Relaxed structures from a DFT study of S on Al's site at the top of the slip by 1/6[11-2] on (111) in Al (Fm-3m)

They can include metastable forms and reference structures, such as a clean host or a free molecule. Learned potentials proposed many of the starting structures, and made any amorphous part.

A guest at one site (Al119S), relaxed in r2SCAN with the slip held:
120
Lattice="8.4746 -4.8928 0 0 9.7857 0 -0.5367 1.3211 23.1766" pbc="T T T"
Al 5.649 -1.633 1.106
Al 1.415 0.817 1.106
Al 4.235 0.816 1.106
Al 7.063 0.815 1.106
Al 0 3.262 1.099
Al 2.825 3.261 1.106
Al 5.649 3.263 1.102
Al 1.413 5.709 1.105
Al 4.237 5.708 1.105
Al 7.062 5.709 1.105
Al 0 8.154 1.106
Al 2.825 8.155 1.099
Al 4.235 -0.817 3.409
Al 7.071 -0.821 3.405
Al 0.001 1.632 3.41
Al 2.824 1.632 3.435
Al 5.649 1.632 3.41
Al 1.412 4.077 3.411
Al 4.238 4.078 3.41
Al 7.055 4.073 3.404
Al 0.001 6.524 3.411
Al 2.825 6.533 3.405
Al 5.651 6.523 3.411
Al 1.412 8.97 3.409
Al 7.073 -2.458 5.722
Al 2.823 0.006 5.743
Al 5.681 -0.018 5.692
Al 1.418 2.444 5.745
Al 4.231 2.444 5.745
Al 7.053 2.438 5.722
Al 0.012 4.89 5.724
Al 2.824 4.926 5.695
Al 5.637 4.89 5.723
Al 4.24 7.349 5.723
Al 1.408 7.354 5.721
Al -0.027 9.77 5.697
Al 5.675 -1.646 8.032
Al 1.326 0.767 7.983
Al 4.332 0.755 7.97
Al 7.082 0.806 8.036
Al 0.005 3.259 8.04
Al 5.644 3.26 8.034
Al 2.819 3.37 7.979
Al 1.412 5.738 8.029
Al 4.238 5.73 8.036
Al 7.041 5.694 8.03
Al -0.024 8.145 8.031
Al 2.824 8.158 8.038
S 2.879 1.643 9.627
Al 7.041 4.067 10.348
Al -0.002 6.531 10.347
Al 5.653 6.518 10.348
Al 4.265 -0.858 10.365
Al 7.065 -0.818 10.365
Al -0.035 1.627 10.361
Al 5.677 1.611 10.368
Al 1.389 4.127 10.362
Al 4.228 4.112 10.369
Al 2.822 6.531 10.366
Al 1.39 8.946 10.361
Al 7.947 -1.939 12.736
Al 0.864 0.499 12.721
Al 3.696 0.514 12.687
Al 2.295 2.944 12.681
Al 5.103 2.946 12.714
Al 7.929 2.947 12.73
Al 6.517 5.393 12.733
Al 2.296 7.854 12.737
Al 5.128 -1.949 12.751
Al 6.534 0.495 12.751
Al 0.877 5.416 12.751
Al 3.696 5.413 12.752
Al 7.939 -3.574 15.046
Al 3.697 -1.113 15.032
Al 2.291 1.322 15.042
Al 5.11 1.319 15.034
Al 0.886 3.759 15.031
Al 3.698 3.766 15.034
Al 6.527 3.768 15.046
Al 0.875 8.661 15.047
Al 6.532 -1.133 15.059
Al 7.935 1.32 15.059
Al 2.284 6.224 15.059
Al 5.11 6.212 15.06
Al 6.526 -2.758 17.361
Al 2.288 -0.313 17.353
Al 5.111 -0.308 17.353
Al 7.94 -0.307 17.359
Al 0.874 2.138 17.353
Al 3.701 2.137 17.354
Al 6.525 2.139 17.358
Al 2.288 4.582 17.353
Al 5.114 4.581 17.358
Al 7.936 4.581 17.355
Al 0.875 7.031 17.36
Al 3.703 7.029 17.358
Al 5.113 -1.94 19.668
Al 7.935 -1.941 19.668
Al 0.876 0.504 19.667
Al 3.701 0.504 19.665
Al 6.527 0.506 19.665
Al 2.289 2.953 19.663
Al 5.114 2.952 19.669
Al 7.938 2.951 19.669
Al 0.877 5.399 19.669
Al 3.701 5.4 19.666
Al 6.524 5.398 19.67
Al 2.287 7.844 19.667
Al 7.938 -3.571 21.975
Al 3.701 -1.126 21.972
Al 6.524 -1.125 21.972
Al 2.287 1.32 21.971
Al 5.113 1.323 21.973
Al 7.938 1.322 21.971
Al 0.875 3.767 21.971
Al 3.701 3.768 21.97
Al 6.528 3.768 21.971
Al 2.289 6.212 21.974
Al 5.113 6.214 21.973
Al 0.875 8.659 21.972

A guest at one site (Al119S), relaxed in r2SCAN with the slip held:
120
Lattice="8.4746 -4.8928 0 0 9.7857 0 -0.5367 1.3211 23.1766" pbc="T T T"
Al 5.656 -1.636 1.098
Al 1.412 0.818 1.126
Al 4.237 0.817 1.104
Al 7.062 0.816 1.103
Al 0 3.262 1.103
Al 2.826 3.262 1.105
Al 5.641 3.256 1.096
Al 1.412 5.716 1.097
Al 4.238 5.706 1.103
Al 7.063 5.71 1.102
Al 0.001 8.154 1.1
Al 2.824 8.153 1.101
Al 4.263 -0.829 3.388
Al 7.073 -0.815 3.411
Al 0.006 1.632 3.431
Al 2.819 1.629 3.435
Al 5.641 1.623 3.413
Al 1.413 4.105 3.391
Al 4.225 4.074 3.413
Al 7.031 4.06 3.378
Al -0.002 6.533 3.41
Al 2.83 6.531 3.41
Al 5.658 6.517 3.411
Al 1.415 8.975 3.431
Al -0.096 9.732 5.643
Al 7.063 -2.444 5.721
Al 2.911 -0.045 5.673
Al 5.669 -0.008 5.727
Al 4.235 2.446 5.731
Al 7.049 2.436 5.73
Al 1.415 2.541 5.679
Al 0 4.911 5.725
Al 2.827 4.913 5.727
Al 5.634 4.887 5.729
Al 1.413 7.337 5.719
Al 4.253 7.331 5.727
S 1.359 0.771 7.32
Al 5.64 -1.618 8.04
Al 7.065 0.818 8.036
Al -0.023 3.284 8.043
Al 5.672 3.276 8.041
Al 1.417 5.696 8.041
Al 4.239 5.71 8.035
Al 7.025 5.738 8.045
Al 0.007 8.111 8.044
Al 2.83 8.125 8.044
Al 4.277 0.841 8.051
Al 2.864 3.284 8.05
Al 4.214 -0.806 10.334
Al 0.004 1.635 10.333
Al 2.816 1.625 10.321
Al 1.41 4.054 10.336
Al 7.091 4.093 10.328
Al 1.419 8.971 10.333
Al 7.041 -0.805 10.356
Al 5.663 1.645 10.365
Al 4.255 4.082 10.366
Al 0.003 6.507 10.359
Al 2.822 6.501 10.355
Al 5.635 6.534 10.357
Al 5.113 -1.938 12.734
Al 7.941 -1.949 12.714
Al 0.876 0.505 12.735
Al 3.7 0.509 12.717
Al 6.524 0.503 12.746
Al 2.293 2.951 12.717
Al 5.118 2.955 12.748
Al 7.936 2.951 12.727
Al 0.877 5.399 12.733
Al 3.697 5.399 12.746
Al 6.524 5.396 12.725
Al 2.281 7.851 12.715
Al 7.935 -3.57 15.045
Al 3.699 -1.124 15.044
Al 2.29 1.322 15.046
Al 0.876 3.766 15.045
Al 6.525 3.767 15.049
Al 0.875 8.656 15.045
Al 6.526 -1.123 15.052
Al 5.113 1.322 15.056
Al 7.939 1.321 15.05
Al 3.701 3.767 15.056
Al 2.289 6.213 15.052
Al 5.114 6.215 15.05
Al 6.523 -2.756 17.359
Al 2.288 -0.311 17.355
Al 5.114 -0.311 17.356
Al 7.939 -0.309 17.358
Al 0.876 2.137 17.353
Al 3.702 2.136 17.361
Al 6.526 2.135 17.358
Al 2.287 4.585 17.358
Al 5.112 4.584 17.359
Al 7.939 4.582 17.357
Al 0.875 7.029 17.358
Al 3.701 7.03 17.357
Al 5.112 -1.941 19.665
Al 7.937 -1.941 19.665
Al 0.875 0.505 19.665
Al 3.7 0.507 19.667
Al 6.526 0.506 19.665
Al 2.289 2.952 19.664
Al 5.115 2.953 19.664
Al 7.937 2.951 19.666
Al 0.876 5.397 19.668
Al 3.7 5.398 19.666
Al 6.525 5.399 19.669
Al 2.289 7.844 19.665
Al 7.941 -3.571 21.974
Al 3.7 -1.127 21.973
Al 6.525 -1.126 21.967
Al 2.286 1.321 21.974
Al 5.114 1.321 21.972
Al 7.939 1.322 21.973
Al 0.876 3.767 21.973
Al 3.699 3.768 21.967
Al 6.526 3.767 21.972
Al 2.288 6.213 21.972
Al 5.113 6.214 21.972
Al 0.876 8.661 21.967

A guest at one site (Al119S), relaxed in r2SCAN with the slip held:
120
Lattice="8.4746 -4.8928 0 0 9.7857 0 -0.5367 1.3211 23.1766" pbc="T T T"
Al 4.328 0.765 1.045
Al 5.664 -1.641 1.108
Al 1.323 0.765 1.051
Al 7.079 0.809 1.108
Al 0.001 3.263 1.105
Al 5.65 3.262 1.104
Al 2.825 3.363 1.052
Al 1.41 5.726 1.106
Al 4.239 5.726 1.108
Al 7.044 5.702 1.108
Al -0.015 8.143 1.11
Al 2.825 8.153 1.103
S 2.834 1.623 2.695
Al 4.236 -0.851 3.427
Al 7.049 -0.808 3.417
Al -0.033 1.648 3.429
Al 5.683 1.65 3.427
Al 1.381 4.098 3.426
Al 4.268 4.097 3.427
Al 7.073 4.085 3.419
Al 0 6.524 3.416
Al 2.824 6.511 3.418
Al 5.648 6.525 3.415
Al 1.41 8.935 3.429
Al 7.05 -2.441 5.73
Al 2.823 0.011 5.709
Al 5.629 0.011 5.713
Al 1.422 2.439 5.708
Al 4.229 2.441 5.709
Al 7.075 2.453 5.732
Al -0.01 4.901 5.73
Al 2.825 4.871 5.713
Al 5.66 4.9 5.732
Al 1.412 7.328 5.732
Al 4.238 7.327 5.73
Al 0.019 9.796 5.715
Al 5.653 -1.629 8.035
Al 1.411 0.814 8.032
Al 4.239 0.815 8.032
Al 7.062 0.811 8.034
Al 0.008 3.257 8.016
Al 2.825 3.264 8.033
Al 5.642 3.258 8.018
Al 1.416 5.712 8.035
Al 4.234 5.711 8.035
Al 7.062 5.703 8.035
Al -0.004 8.156 8.037
Al 2.824 8.164 8.018
Al 4.235 -0.815 10.349
Al 7.063 -0.817 10.349
Al 0.001 1.632 10.347
Al 5.65 1.632 10.348
Al 1.412 4.077 10.347
Al 4.238 4.077 10.348
Al -0.002 6.525 10.345
Al 2.824 6.525 10.349
Al 5.65 6.521 10.345
Al 1.414 8.97 10.35
Al 2.826 1.632 10.353
Al 7.062 4.077 10.351
Al 5.112 -1.941 12.733
Al 7.935 -1.942 12.737
Al 0.874 0.505 12.736
Al 3.702 0.504 12.735
Al 6.527 0.506 12.733
Al 2.288 2.953 12.733
Al 5.116 2.953 12.735
Al 7.939 2.951 12.735
Al 0.875 5.399 12.734
Al 3.703 5.4 12.734
Al 6.525 5.4 12.736
Al 2.286 7.844 12.736
Al 3.701 -1.126 15.048
Al 6.524 -1.125 15.047
Al 2.287 1.321 15.049
Al 7.939 1.322 15.048
Al 0.875 3.767 15.048
Al 3.702 3.768 15.047
Al 6.527 3.768 15.048
Al 5.113 6.214 15.049
Al 0.874 8.659 15.05
Al 7.937 -3.571 15.053
Al 5.113 1.323 15.05
Al 2.289 6.212 15.05
Al 6.526 -2.756 17.356
Al 2.288 -0.309 17.351
Al 5.112 -0.311 17.356
Al 7.938 -0.311 17.351
Al 0.879 2.137 17.358
Al 3.698 2.137 17.359
Al 6.526 2.137 17.356
Al 2.288 4.581 17.358
Al 5.113 4.584 17.351
Al 7.938 4.583 17.356
Al 0.876 7.03 17.356
Al 3.701 7.029 17.356
Al 5.114 -1.942 19.662
Al 7.938 -1.94 19.662
Al 0.875 0.505 19.661
Al 3.699 0.504 19.662
Al 6.533 0.5 19.657
Al 2.288 2.954 19.687
Al 5.113 2.954 19.663
Al 7.938 2.953 19.662
Al 0.876 5.398 19.664
Al 3.701 5.399 19.663
Al 6.519 5.394 19.657
Al 2.288 7.853 19.656
Al 7.912 -3.587 21.946
Al 5.14 1.306 21.944
Al 2.288 6.244 21.946
Al 3.704 -1.117 21.97
Al 6.533 -1.134 21.97
Al 2.287 1.327 21.991
Al 7.948 1.319 21.971
Al 0.881 3.765 21.992
Al 3.696 3.766 21.993
Al 6.518 3.76 21.969
Al 5.102 6.212 21.97
Al 0.872 8.669 21.969

A guest at one site (Al119S), relaxed in r2SCAN with the slip held:
120
Lattice="8.4746 -4.8928 0 0 9.7857 0 -0.5367 1.3211 23.1766" pbc="T T T"
Al 5.662 -1.637 1.085
Al 4.27 0.799 1.076
Al 7.063 0.815 1.088
Al 8.443 3.242 1.078
Al 0 3.298 1.074
Al 2.827 3.3 1.075
Al 5.639 3.256 1.087
Al 1.412 5.722 1.084
Al 4.237 5.708 1.088
Al 7.028 5.693 1.077
Al 2.857 8.134 1.076
S 1.409 0.812 1.817
Al 4.237 -0.816 3.4
Al 7.047 -0.804 3.395
Al 5.667 1.638 3.395
Al 1.412 4.078 3.399
Al 4.253 4.09 3.393
Al 7.062 4.077 3.4
Al -0.002 6.506 3.395
Al 2.827 6.506 3.397
Al 5.633 6.531 3.395
Al 8.383 -3.21 3.455
Al 2.917 1.684 3.454
Al 1.413 8.863 3.457
Al 7.035 -2.431 5.736
Al 2.821 0.002 5.688
Al 5.642 0.008 5.711
Al 1.413 2.441 5.688
Al 7.073 2.448 5.711
Al 4.265 2.463 5.736
Al -0.003 4.884 5.71
Al 2.828 4.883 5.711
Al 5.657 4.901 5.711
Al 1.412 7.307 5.737
Al 4.227 7.341 5.71
Al 0.004 9.787 5.688
Al 5.642 -1.626 8.025
Al 1.412 0.814 7.995
Al 4.237 0.816 8.02
Al 7.062 0.817 8.02
Al 0 3.263 8.02
Al 2.826 3.262 8.022
Al 5.657 3.267 8.027
Al 1.412 5.699 8.026
Al 4.237 5.707 8.02
Al 7.063 5.708 8.02
Al 0 8.154 8.02
Al 2.825 8.154 8.018
Al 4.235 -0.816 10.338
Al 7.064 -0.814 10.333
Al 0.003 1.632 10.33
Al 2.821 1.63 10.333
Al 5.649 1.63 10.334
Al 1.411 4.075 10.34
Al 4.237 4.077 10.333
Al 7.065 4.078 10.338
Al 0 6.525 10.335
Al 2.824 6.522 10.333
Al 5.65 6.524 10.333
Al 1.414 8.973 10.331
Al 5.113 -1.942 12.72
Al 7.938 -1.941 12.718
Al 0.876 0.505 12.72
Al 3.703 0.506 12.719
Al 6.527 0.505 12.72
Al 2.29 2.952 12.72
Al 5.113 2.951 12.718
Al 7.936 2.951 12.719
Al 0.875 5.4 12.722
Al 3.699 5.399 12.72
Al 6.523 5.398 12.72
Al 2.288 7.846 12.715
Al 7.938 -3.572 15.035
Al 3.699 -1.128 15.031
Al 6.525 -1.124 15.037
Al 2.288 1.321 15.034
Al 5.114 1.323 15.033
Al 7.936 1.321 15.034
Al 0.875 3.768 15.035
Al 3.702 3.77 15.036
Al 6.528 3.766 15.032
Al 2.29 6.213 15.033
Al 5.112 6.216 15.034
Al 0.875 8.659 15.037
Al 6.525 -2.758 17.342
Al 2.289 -0.31 17.342
Al 5.111 -0.308 17.34
Al 7.941 -0.309 17.341
Al 0.875 2.136 17.337
Al 3.701 2.135 17.343
Al 6.527 2.137 17.345
Al 2.286 4.583 17.341
Al 5.114 4.585 17.341
Al 7.936 4.584 17.342
Al 0.876 7.027 17.342
Al 3.7 7.03 17.344
Al 5.114 -1.936 19.648
Al 6.523 0.502 19.647
Al 5.112 2.957 19.648
Al 7.942 2.95 19.648
Al 3.703 5.396 19.646
Al 2.283 7.843 19.647
Al 7.937 -1.939 19.651
Al 0.876 0.504 19.65
Al 3.693 0.509 19.665
Al 2.289 2.954 19.651
Al 0.876 5.39 19.663
Al 6.532 5.402 19.665
Al 3.712 -1.134 21.948
Al 5.125 1.315 21.949
Al 7.937 1.334 21.949
Al 6.515 3.761 21.949
Al 2.288 6.227 21.947
Al 5.1 6.207 21.949
Al 7.948 -3.565 21.973
Al 6.545 -1.135 21.966
Al 2.278 1.327 21.973
Al 0.876 3.756 21.974
Al 3.681 3.757 21.966
Al 0.876 8.681 21.967

A guest at one site (Al119S), relaxed in r2SCAN with the slip held:
120
Lattice="8.4746 -4.8928 0 0 9.7857 0 -0.5367 1.3211 23.1766" pbc="T T T"
Al 5.65 -1.632 1.098
Al 1.411 0.815 1.1
Al 4.237 0.814 1.1
Al 7.065 0.815 1.098
Al 0 3.261 1.101
Al 2.825 3.264 1.101
Al 5.649 3.262 1.102
Al 1.412 5.71 1.099
Al 4.237 5.709 1.098
Al 7.062 5.708 1.099
Al -0.001 8.154 1.097
Al 2.825 8.155 1.102
Al 4.237 -0.817 3.397
Al 7.063 -0.817 3.4
Al -0.003 1.63 3.405
Al 2.822 1.634 3.392
Al 5.652 1.631 3.399
Al 1.414 4.083 3.408
Al 4.237 4.083 3.404
Al 7.062 4.074 3.402
Al 0.002 6.52 3.408
Al 2.827 6.524 3.403
Al 5.654 6.521 3.408
Al 1.405 8.969 3.402
Al 7.065 -2.448 5.713
Al 2.823 0 5.688
Al 5.655 -0.002 5.706
Al 7.055 2.446 5.72
Al 1.412 2.451 5.701
Al 4.237 2.451 5.693
Al -0.002 4.895 5.718
Al 2.831 4.89 5.724
Al 5.652 4.891 5.721
Al 1.409 7.341 5.712
Al 4.236 7.338 5.714
Al -0.001 9.783 5.717
Al 5.664 -1.63 8.028
Al 1.405 0.821 7.994
Al 4.243 0.806 7.969
Al 7.057 0.814 8.036
Al 0.011 3.262 8.032
Al 2.826 3.265 8.023
Al 5.628 3.253 8.04
Al 1.422 5.716 8.012
Al 4.252 5.723 8.027
Al 7.064 5.702 8.023
Al -0.02 8.146 8.016
Al 2.822 8.158 8.011
Al 4.237 -0.967 10.332
Al 6.999 -0.748 10.348
Al -0.038 1.692 10.337
Al 1.347 4.13 10.326
Al -0.024 6.593 10.333
Al 2.736 6.577 10.341
Al 1.307 9.043 10.324
S 3.366 1.174 10.423
Al 5.698 1.74 10.376
Al 6.984 4.141 10.352
Al 4.132 4.151 10.366
Al 5.628 6.514 10.362
Al 7.938 -1.942 12.721
Al 0.851 0.486 12.743
Al 6.514 0.501 12.743
Al 2.294 2.948 12.682
Al 7.938 2.937 12.735
Al 0.88 5.404 12.724
Al 3.7 5.424 12.75
Al 2.295 7.866 12.72
Al 5.121 -1.946 12.751
Al 3.699 0.49 12.794
Al 5.122 2.975 12.771
Al 6.526 5.39 12.757
Al 7.94 1.316 15.048
Al 0.881 3.762 15.025
Al 7.937 -3.57 15.051
Al 3.7 -1.131 15.078
Al 6.527 -1.125 15.051
Al 2.285 1.326 15.054
Al 5.113 1.321 15.076
Al 3.692 3.774 15.053
Al 6.533 3.762 15.065
Al 2.286 6.224 15.057
Al 5.113 6.213 15.067
Al 0.873 8.658 15.051
Al 6.525 -2.759 17.364
Al 2.284 -0.309 17.364
Al 5.117 -0.31 17.369
Al 7.939 -0.31 17.358
Al 0.872 2.142 17.357
Al 3.698 2.139 17.366
Al 6.531 2.137 17.366
Al 2.285 4.585 17.353
Al 5.115 4.581 17.36
Al 7.94 4.583 17.363
Al 0.876 7.026 17.362
Al 3.7 7.026 17.368
Al 5.112 -1.943 19.671
Al 7.938 -1.939 19.669
Al 0.874 0.507 19.668
Al 3.701 0.505 19.667
Al 6.529 0.505 19.669
Al 2.288 2.952 19.666
Al 5.114 2.952 19.666
Al 7.939 2.953 19.673
Al 0.875 5.399 19.666
Al 3.7 5.396 19.667
Al 6.524 5.399 19.67
Al 2.287 7.844 19.669
Al 7.935 -3.573 21.971
Al 3.7 -1.127 21.971
Al 6.525 -1.125 21.971
Al 2.288 1.32 21.969
Al 5.115 1.321 21.97
Al 7.939 1.321 21.971
Al 0.874 3.767 21.972
Al 3.701 3.768 21.971
Al 6.526 3.768 21.971
Al 2.287 6.215 21.969
Al 5.113 6.214 21.971
Al 0.876 8.661 21.971

A guest at one site (Al119S), relaxed in r2SCAN with the slip held:
120
Lattice="8.4746 -4.8928 0 0 9.7857 0 -0.5367 1.3211 23.1766" pbc="T T T"
Al 5.651 -1.635 1.096
Al 1.415 0.819 1.103
Al 4.239 0.817 1.103
Al 7.057 0.817 1.099
Al 0 3.267 1.093
Al 2.826 3.264 1.105
Al 5.641 3.256 1.087
Al 1.41 5.711 1.095
Al 4.237 5.702 1.099
Al 7.064 5.713 1.087
Al 0.004 8.154 1.086
Al 2.828 8.151 1.092
Al 4.243 -0.817 3.406
Al 7.066 -0.81 3.405
Al 0.007 1.643 3.399
Al 2.821 1.629 3.417
Al 5.642 1.628 3.412
Al 1.413 4.084 3.406
Al 4.23 4.073 3.413
Al 7.031 4.059 3.352
Al 0.004 6.529 3.401
Al 2.831 6.523 3.406
Al 5.657 6.523 3.401
Al 1.426 8.971 3.399
Al -0.071 9.746 5.562
Al 7.061 -2.441 5.71
Al 2.863 -0.024 5.709
Al 5.665 -0.005 5.72
Al 4.226 2.441 5.739
Al 7.068 2.45 5.728
Al 1.409 2.493 5.708
Al 0 4.91 5.716
Al 2.828 4.907 5.719
Al 5.655 4.896 5.726
Al 1.415 7.334 5.709
Al 4.253 7.33 5.719
S 0.974 0.559 7.577
Al 5.693 -1.601 8.038
Al 7.092 0.82 8.033
Al 4.281 0.851 8.032
Al 0.044 3.31 8.033
Al 2.876 3.282 8.032
Al 5.72 3.303 8.026
Al 1.459 5.731 8.038
Al 4.256 5.732 8.033
Al 2.888 8.17 8.034
Al 7.04 5.781 8.056
Al 0.05 8.098 8.057
Al 4.222 -0.806 10.334
Al 2.812 1.623 10.299
Al 5.66 1.645 10.35
Al 1.413 4.059 10.336
Al 7.088 4.091 10.326
Al 7.052 -0.812 10.361
Al 0 1.641 10.392
Al 4.254 4.078 10.35
Al 0.001 6.501 10.358
Al 2.821 6.513 10.358
Al 5.63 6.534 10.356
Al 1.422 8.966 10.39
Al 5.112 -1.936 12.736
Al 7.938 -1.939 12.738
Al 3.694 0.511 12.714
Al 6.521 0.509 12.738
Al 2.292 2.944 12.713
Al 5.116 2.954 12.74
Al 7.939 2.953 12.723
Al 0.878 5.396 12.738
Al 3.701 5.394 12.737
Al 6.529 5.399 12.721
Al 2.287 7.843 12.735
Al 0.874 0.503 12.771
Al 3.701 -1.121 15.047
Al 0.879 3.766 15.047
Al 6.525 3.767 15.046
Al 7.931 -3.569 15.055
Al 6.524 -1.12 15.057
Al 2.293 1.324 15.053
Al 5.113 1.323 15.053
Al 7.938 1.319 15.051
Al 3.702 3.766 15.052
Al 2.29 6.209 15.057
Al 5.112 6.215 15.05
Al 0.875 8.652 15.054
Al 6.522 -2.755 17.358
Al 2.289 -0.31 17.354
Al 5.114 -0.309 17.356
Al 7.938 -0.309 17.356
Al 0.876 2.137 17.356
Al 3.703 2.137 17.359
Al 6.526 2.136 17.357
Al 2.288 4.583 17.357
Al 5.112 4.583 17.356
Al 7.938 4.582 17.356
Al 0.875 7.026 17.36
Al 3.701 7.03 17.358
Al 5.112 -1.94 19.663
Al 7.938 -1.941 19.665
Al 0.875 0.505 19.664
Al 3.701 0.507 19.664
Al 6.526 0.505 19.663
Al 2.289 2.951 19.664
Al 5.115 2.953 19.663
Al 7.937 2.951 19.665
Al 0.876 5.398 19.664
Al 3.7 5.398 19.664
Al 6.524 5.398 19.668
Al 2.288 7.845 19.665
Al 7.941 -3.571 21.966
Al 3.7 -1.128 21.968
Al 6.524 -1.124 21.964
Al 2.289 1.321 21.969
Al 5.114 1.32 21.966
Al 7.938 1.322 21.968
Al 0.876 3.77 21.969
Al 3.697 3.766 21.966
Al 6.526 3.767 21.966
Al 2.288 6.214 21.966
Al 5.113 6.214 21.966
Al 0.876 8.66 21.965

A guest at one site (Al119S), relaxed in r2SCAN with the slip held:
120
Lattice="8.4746 -4.8928 0 0 9.7857 0 -0.5367 1.3211 23.1766" pbc="T T T"
Al 5.651 -1.627 1.092
Al 1.414 0.813 1.092
Al 4.23 0.819 1.11
Al 7.059 0.812 1.09
Al -0.001 3.264 1.092
Al 2.826 3.263 1.094
Al 5.649 3.267 1.091
Al 1.413 5.701 1.108
Al 4.24 5.706 1.09
Al 7.068 5.712 1.107
Al 0.004 8.153 1.091
Al 2.819 8.152 1.091
Al 4.249 -0.824 3.393
Al 7.083 -0.826 3.413
Al 0.008 1.636 3.409
Al 2.814 1.638 3.418
Al 5.661 1.625 3.395
Al 1.413 4.066 3.416
Al 4.219 4.067 3.409
Al 7.052 4.071 3.392
Al -0.001 6.538 3.394
Al 2.825 6.535 3.393
Al 5.637 6.518 3.393
Al 1.413 8.992 3.413
Al 7.035 -2.463 5.698
Al 2.862 -0.018 5.696
Al 5.668 -0.009 5.708
Al 4.274 2.433 5.694
Al 7.065 2.449 5.708
Al 0.006 4.934 5.695
Al 2.831 4.926 5.695
Al 5.645 4.889 5.707
Al 4.24 7.338 5.707
Al 1.416 7.356 5.707
Al -0.026 9.767 5.699
S 1.357 2.432 6.422
Al 5.635 -1.626 8.015
Al 4.236 0.816 8.016
Al 7.047 0.827 8.016
Al 5.668 3.27 8.019
Al 1.413 5.709 8.017
Al 4.254 5.72 8.017
Al 7.061 5.707 8.025
Al -0.002 8.138 8.015
Al 2.828 8.135 8.018
Al 1.415 0.714 8.081
Al -0.091 3.316 8.09
Al 2.907 3.307 8.06
Al 4.223 -0.814 10.331
Al 0.005 1.633 10.319
Al 2.823 1.636 10.313
Al 5.642 1.641 10.341
Al 1.418 4.073 10.314
Al 7.074 4.082 10.338
Al -0.005 6.513 10.332
Al 2.831 6.512 10.34
Al 5.66 6.531 10.338
Al 7.03 -0.801 10.371
Al 4.264 4.092 10.362
Al 1.41 8.937 10.366
Al 5.114 -1.937 12.721
Al 7.939 -1.945 12.722
Al 0.873 0.506 12.723
Al 3.697 0.507 12.719
Al 6.524 0.516 12.736
Al 5.115 2.949 12.736
Al 2.288 2.951 12.706
Al 7.942 2.952 12.722
Al 0.874 5.396 12.719
Al 3.699 5.402 12.736
Al 6.521 5.395 12.728
Al 2.295 7.839 12.734
Al 7.936 -3.573 15.041
Al 3.702 -1.125 15.042
Al 6.526 -1.127 15.039
Al 2.287 1.323 15.04
Al 5.113 1.322 15.046
Al 7.94 1.322 15.042
Al 0.877 3.766 15.04
Al 3.697 3.766 15.04
Al 6.526 3.766 15.042
Al 2.287 6.213 15.045
Al 5.111 6.215 15.041
Al 0.876 8.662 15.038
Al 6.523 -2.757 17.349
Al 2.288 -0.309 17.344
Al 5.114 -0.311 17.348
Al 7.938 -0.31 17.346
Al 0.876 2.135 17.348
Al 3.702 2.136 17.347
Al 6.526 2.136 17.349
Al 2.29 4.584 17.348
Al 5.112 4.582 17.347
Al 7.938 4.582 17.346
Al 0.875 7.033 17.349
Al 3.7 7.029 17.35
Al 5.112 -1.939 19.655
Al 7.937 -1.941 19.655
Al 0.875 0.504 19.657
Al 3.699 0.503 19.653
Al 6.524 0.507 19.658
Al 2.287 2.952 19.655
Al 5.114 2.955 19.655
Al 7.936 2.952 19.655
Al 0.875 5.399 19.656
Al 3.702 5.4 19.658
Al 6.528 5.398 19.653
Al 2.291 7.844 19.655
Al 7.937 -3.571 21.961
Al 3.701 -1.124 21.966
Al 6.525 -1.127 21.961
Al 2.289 1.322 21.961
Al 5.111 1.323 21.961
Al 7.941 1.322 21.961
Al 0.875 3.766 21.957
Al 3.701 3.766 21.963
Al 6.527 3.768 21.965
Al 2.286 6.215 21.961
Al 5.114 6.216 21.96
Al 0.876 8.658 21.961
